Relaxed surfaces of NaSiSe2 (P-1)

Miller indices refer to the conventional cell with roughly a = 7.1 Å, b = 9.0 Å, c = 10.9 Å, alpha = 72.1°, beta = 77.9°, gamma = 70.6°. A slab's termination, or an adsorbate's site, needn't be the most stable one. Unless it was free, the lattice is the bulk crystal's, which may come from another functional.

A (100) slab (24 Na, 48 Se and 24 Si atoms), relaxed in r2SCAN+rVV10:
96
Lattice="10.8679 0 0 5.3272 17.2306 0 0 0 28.0671" pbc="T T F"
Na 8.937 1.749 7.929
Na 6.02 10.258 7.914
Na 11.47 15.814 7.878
Se 2.381 3.227 9.035
Se 9.558 4.186 8.969
Se 5.373 5.447 8.985
Se 10.441 11.876 9.02
Se 6.729 12.757 8.966
Se 13.457 14.036 9.007
Se 6.539 1.089 9.224
Se 12.037 7.108 9.177
Se 9.1 15.724 9.235
Se 7.688 8.377 9.299
Se 3.718 9.781 9.346
Se 15.783 16.964 9.304
Si 11.228 3.437 10.215
Si 8.403 12.025 10.21
Si 3.723 4.565 10.414
Si 11.756 13.161 10.443
Si 6.183 7.007 10.507
Si 14.283 15.621 10.53
Na 3.841 1.061 10.61
Na 11.977 9.621 10.604
Na 7.207 3.634 10.735
Na 9.667 6.633 10.717
Na 6.787 15.182 10.792
Si 2.155 6.226 10.889
Na 4.45 12.147 10.863
Si 10.196 14.833 10.932
Si 7.384 0.031 11.008
Si 4.612 8.653 11.017
Si 10.803 1.266 11.104
Si 8.027 9.86 11.116
Se 4.579 3.408 12.115
Se 11.556 4.791 12.107
Se 8.736 13.42 12.107
Se 7.232 6.126 12.249
Se 12.603 12.063 12.152
Se 8.73 1.443 12.288
Se 6.009 10.019 12.348
Se 15.255 14.719 12.286
Se 1.567 0.494 12.376
Se 9.709 9.152 12.36
Se 3.046 7.719 12.496
Se 11.094 16.385 12.461
Na 2.253 2.952 13.818
Na 10.275 11.588 13.862
Na 4.92 5.645 13.976
Na 12.951 14.254 14.091
Na 7.596 8.311 14.205
Na 15.618 16.947 14.249
Se 6.776 3.514 15.606
Se 3.957 12.18 15.571
Se 10.976 2.174 15.691
Se 11.862 9.879 15.719
Se 8.162 10.747 15.707
Se 3.813 1.225 15.779
Se 2.615 5.179 15.781
Se 10.638 13.772 15.818
Se 5.268 7.836 15.916
Se 9.134 6.479 15.96
Se 6.315 15.108 15.961
Se 13.292 16.491 15.952
Si 1.74 1.402 16.963
Si 9.844 10.039 16.951
Si 5.159 2.637 17.059
Si 7.675 5.066 17.135
Si 13.259 11.246 17.05
Na 2.553 7.752 17.204
Si 4.847 13.673 17.178
Na 11.083 4.717 17.275
Na 8.204 13.266 17.35
Na 10.664 16.265 17.332
Na 8.702 1.607 17.457
Si 3.587 4.278 17.537
Na 5.894 10.277 17.463
Si 6.114 6.737 17.624
Si 11.688 12.891 17.561
Si 14.148 15.333 17.653
Si 9.468 7.873 17.857
Si 6.643 16.462 17.852
Se 3.285 10.118 18.721
Se 6.004 1.579 18.843
Se 2.088 2.935 18.764
Se 8.77 4.175 18.832
Se 10.183 11.522 18.768
Se 5.833 12.791 18.89
Se 7.43 8.022 19.047
Se 15.49 16.672 19.032
Se 4.414 5.862 19.06
Se 11.141 7.141 19.101
Se 12.497 14.451 19.083
Se 8.313 15.713 19.098
Na 3.606 0.919 20.138
Na 6.401 4.085 20.189
Na 11.85 9.64 20.153

A (100) slab (12 Na, 24 Se and 12 Si atoms), relaxed in r2SCAN+rVV10 with the first 15 atoms held:
48
Lattice="9.0497 0 0 3.3269 10.3461 0 0 0 27.8691" pbc="T T F"
Se 4.625 2.102 12.137
Se 7.147 5.354 12.125
Se 5.414 8.705 12.259
Se 9.054 1.679 12.369
Se 10.375 8.759 12.375
Se 2.573 5.221 12.477
Na 6.887 3 13.836
Na 5.175 6.379 14.034
Na 3.463 9.758 14.232
Se 7.777 7.537 15.59
Se 7.019 0.733 15.698
Se 9.025 3.999 15.692
Se 4.935 4.053 15.808
Se 2.398 0.31 15.93
Se 3.203 7.404 15.942
Na 3.156 5.468 7.929
Na 10.088 9.028 7.995
Se 6.641 3.203 9.029
Se 5.499 6.762 8.984
Se 7.937 10.327 9.026
Se 2.578 3.146 9.223
Se 9.955 6.572 9.288
Se 3.411 9.882 9.304
Si 5.85 1.344 10.26
Si 5.824 4.881 10.431
Si 4.252 8.043 10.522
Na 9.218 3.993 10.636
Na 2.344 0.799 10.82
Si 3.754 3.914 10.933
Na 7.853 7.969 10.907
Si 7.819 0.321 11.149
Si 11.269 7.047 11.056
Si 8.265 2.11 16.918
Si 8.166 5.74 17.049
Si 6.617 8.842 17.189
Na 2.536 4.828 17.305
Na 4.651 1.591 17.393
Na 10.18 8.781 17.515
Si 6.115 4.765 17.551
Si 4.56 7.854 17.65
Si 1.152 1.055 17.808
Se 6.961 2.901 18.731
Se 9.48 6.23 18.737
Se 7.755 9.518 18.897
Se 3.691 9.54 19.007
Se 2.325 2.44 19.064
Se 4.882 6.004 19.069
Na 9.263 3.882 20.203

A (011) slab (24 Na, 48 Se and 24 Si atoms), relaxed in r2SCAN+rVV10:
96
Lattice="11.8234 0 0 -0.8591 14.1157 0 0 0 29.6835" pbc="T T F"
Na 11.759 0.25 7.665
Na 3.293 6.735 8.047
Na 3.025 13.792 8.068
Se 7.683 4.545 9.05
Se 7.232 11.595 9.052
Se 9.696 0.975 9.245
Se 5.609 7.788 9.199
Se 9.362 8.029 9.174
Se 6.079 0.756 9.266
Se 10.937 11.931 9.346
Se 11.403 4.856 9.363
Se 1.909 1.02 9.496
Se 1.452 8.107 9.549
Se 3.977 4.424 9.653
Se 3.551 11.484 9.659
Si 9.379 5.973 9.862
Si 8.887 12.991 9.917
Si 5.919 5.752 9.984
Si 5.482 12.814 10.019
Si 0.832 6.317 10.687
Si 0.405 13.353 10.71
Na 11.166 9.407 11.014
Na 7.866 2.231 11.126
Na 11.611 2.452 11.056
Na 7.468 9.153 11.06
Na 4.168 1.927 11.227
Na 3.708 8.928 11.191
Si 2.673 5.083 11.548
Si 2.26 12.131 11.564
Si 9.499 5.629 12.168
Si 9.054 12.677 12.213
Si 6.008 5.484 12.296
Si 5.582 12.52 12.321
Se -0.399 6.897 12.636
Se -0.837 13.977 12.609
Se 2.051 3.32 12.738
Se 1.596 10.393 12.734
Se 9.733 3.555 12.934
Se 3.986 6.546 12.862
Se 9.305 10.601 12.91
Se 3.559 13.606 12.866
Se 5.973 3.383 13.012
Se 5.551 10.416 12.992
Se 7.717 6.787 13.222
Se 7.283 13.848 13.237
Na 0.081 4.554 14.556
Na -0.361 11.554 14.59
Na 3.949 4.34 14.84
Na 3.523 11.363 14.844
Na 7.833 4.15 15.093
Na 7.391 11.15 15.128
Se 0.189 1.855 16.446
Se -0.245 8.916 16.462
Se 1.921 5.288 16.692
Se 9.563 12.148 16.75
Se 1.499 12.321 16.672
Se 3.913 2.098 16.818
Se 9.99 5.103 16.774
Se 3.486 9.158 16.821
Se 5.876 5.311 16.949
Se 5.421 12.384 16.945
Se 7.871 8.807 17.048
Se 8.309 1.727 17.075
Si 1.89 3.183 17.363
Si 1.464 10.22 17.387
Si 10.241 3.027 17.47
Si 9.796 10.074 17.515
Si 5.212 3.572 18.119
Si 4.799 10.62 18.135
Na 3.764 6.776 18.492
Na 3.304 13.777 18.456
Na 0.004 6.55 18.623
Na 7.684 13.251 18.628
Na -0.394 13.472 18.557
Na 8.13 6.296 18.67
Si 7.067 2.35 18.973
Si 6.64 9.387 18.996
Si 1.99 2.89 19.664
Si 1.553 9.951 19.699
Si 10.409 2.713 19.766
Si 9.916 9.731 19.821
Se 3.921 4.219 20.024
Se 3.495 11.28 20.03
Se 6.02 7.596 20.134
Se 6.422 0.567 20.187
Se 8.358 3.772 20.338
Se 7.892 10.847 20.32
Se 10.459 0.613 20.438
Se 2.252 0.832 20.417
Se 9.934 7.674 20.51
Se 1.863 7.915 20.485
Se 0.24 4.108 20.631
Se -0.211 11.158 20.633
Na 4.447 1.911 21.615
Na 4.179 8.969 21.636
Na 8.395 1.338 22.019

A (10-1) slab (12 Na, 24 Se and 12 Si atoms), relaxed in r2SCAN+rVV10 with the first 18 atoms held:
48
Lattice="9.0497 0 0 -3.382 12.969 0 0 0 25.3888" pbc="T T F"
Se -1.273 12.349 10.799
Se 0.004 5.668 11.022
Se 3.203 12.415 11.17
Si 0.911 1.279 11.472
Na 6.887 7.552 11.608
Na 4.499 1.365 11.793
Si 7.917 0.699 12.414
Se 2.087 2.757 12.622
Se 7.048 2.862 12.695
Se -0.025 9.36 12.694
Se 4.935 9.465 12.766
Si -0.895 11.523 12.975
Na 2.523 10.857 13.596
Na 0.136 4.67 13.781
Si 6.112 10.943 13.917
Se 0.438 12.776 14.219
Se 7.019 6.554 14.367
Se 4.913 12.842 14.59
Se 2.114 5.686 7.132
Se 6.453 5.318 7.484
Si 3.144 7.34 8.034
Na -0.092 7.084 8.396
Si 5.393 7.039 8.588
Na 6.728 0.744 8.667
Se 6.691 8.794 8.85
Se 2.219 9.091 8.9
Se 4.558 2.437 9.04
Si 5.884 4.16 9.406
Se 0.102 2.23 9.488
Na 2.336 4.26 9.846
Na 4.665 10.264 10.077
Se 4.798 5.856 10.579
Si 7.854 3.827 10.663
Si -0.831 8.395 14.726
Se 2.225 6.366 14.81
Na 2.357 1.958 15.311
Na 4.687 7.962 15.543
Se -2.129 9.992 15.901
Si 1.139 8.062 15.982
Se 2.465 9.785 16.349
Se 4.804 3.131 16.489
Se 0.332 3.428 16.539
Na 0.294 11.478 16.722
Si 1.63 5.183 16.801
Na 7.114 5.138 16.993
Si 3.879 4.882 17.355
Se 0.57 6.904 17.905
Se 4.909 6.536 18.257

A (10-3) slab (24 Na, 48 Se and 24 Si atoms), relaxed in r2SCAN+rVV10 with the first 48 atoms held:
96
Lattice="9.0497 0 0 1.2998 23.6138 0 0 0 24.9662" pbc="T T F"
Si 8.155 13.977 10.312
Si 5.887 5.931 10.368
Se 4.625 7.901 10.704
Si 8.92 21.749 10.651
Se 4.678 4.149 10.878
Na 6.887 9.815 10.867
Se 9.488 15.655 10.864
Se 10.118 19.75 10.898
Na 3.458 21.97 10.899
Se 4.707 0.099 11.035
Na 2.341 6.008 11.032
Se 9.025 11.917 11.029
Se 4.935 12.044 11.046
Na 7.516 17.815 11.032
Se 10.096 23.586 11.018
Na 6.845 2.201 11.198
Se 9.054 7.867 11.186
Na 2.523 13.66 11.165
Se 4.913 15.88 11.166
Se 5.544 19.975 11.2
Se 9.107 4.115 11.36
Si 6.112 13.88 11.414
Si 7.845 6.085 11.696
Si 6.876 21.652 11.752
Si 1.446 19.985 13.214
Si 8.228 11.939 13.27
Si 0.911 4.144 13.553
Se 6.966 13.909 13.606
Se 2.109 2.144 13.8
Na 4.499 4.364 13.801
Se 7.019 10.157 13.78
Na 9.228 15.823 13.769
Se 2.779 21.663 13.766
Na 8.557 0.209 13.934
Se 2.087 5.98 13.92
Se 7.048 6.107 13.937
Na 4.682 12.016 13.934
Se 2.316 17.925 13.931
Se 7.276 18.052 13.948
Se 6.585 2.369 14.103
Na 9.186 8.209 14.1
Se 2.345 13.875 14.088
Na 4.864 19.668 14.067
Se 7.254 21.888 14.068
Se 2.398 10.123 14.262
Si 8.453 19.888 14.316
Si 1.136 12.093 14.599
Si 7.917 4.047 14.654
Se 2.312 1.845 7.528
Se 2.093 6.057 7.75
Si 3.042 8 7.798
Se 2.056 9.909 7.814
Se 7.608 17.659 7.751
Se 3.468 21.725 7.846
Se 6.581 9.786 7.878
Si 4.587 23.576 7.901
Na 4.297 3.846 8.006
Se 7.654 13.876 8.026
Na 1.083 16.181 8.037
Na 8.976 0.24 8.06
Se 6.402 6.092 8.122
Se 3.09 14.131 8.146
Si 6.493 15.864 8.144
Se 6.554 1.872 8.156
Na 8.88 7.965 8.226
Na 4.492 11.709 8.178
Na 5.545 19.739 8.308
Si 5.276 8.112 8.402
Se 8.037 21.724 8.46
Se 3.38 17.856 8.559
Si 5.475 0.065 8.778
Si 4.25 15.872 8.845
Si 2.773 2.152 16.121
Si 1.548 17.959 16.188
Se 3.642 0.168 16.407
Se 9.335 19.914 16.506
Si 1.747 9.912 16.564
Na 7.193 10.059 16.741
Na 2.778 21.899 16.658
Si 0.53 2.16 16.822
Se 3.932 3.893 16.82
Na 2.53 6.315 16.788
Se 9.67 11.932 16.844
Se 9.519 16.152 16.81
Na 5.94 1.843 16.929
Se 8.419 4.148 16.94
Na 7.096 17.784 16.906
Na 2.726 14.178 16.96
Se 9.492 8.238 17.088
Si 3.736 18.062 17.065
Se 4.855 19.912 17.12
Se 8.464 0.365 17.215
Se 4.967 8.115 17.152
Si 3.981 10.024 17.168
Se 4.93 11.967 17.217
Se 4.711 16.179 17.438
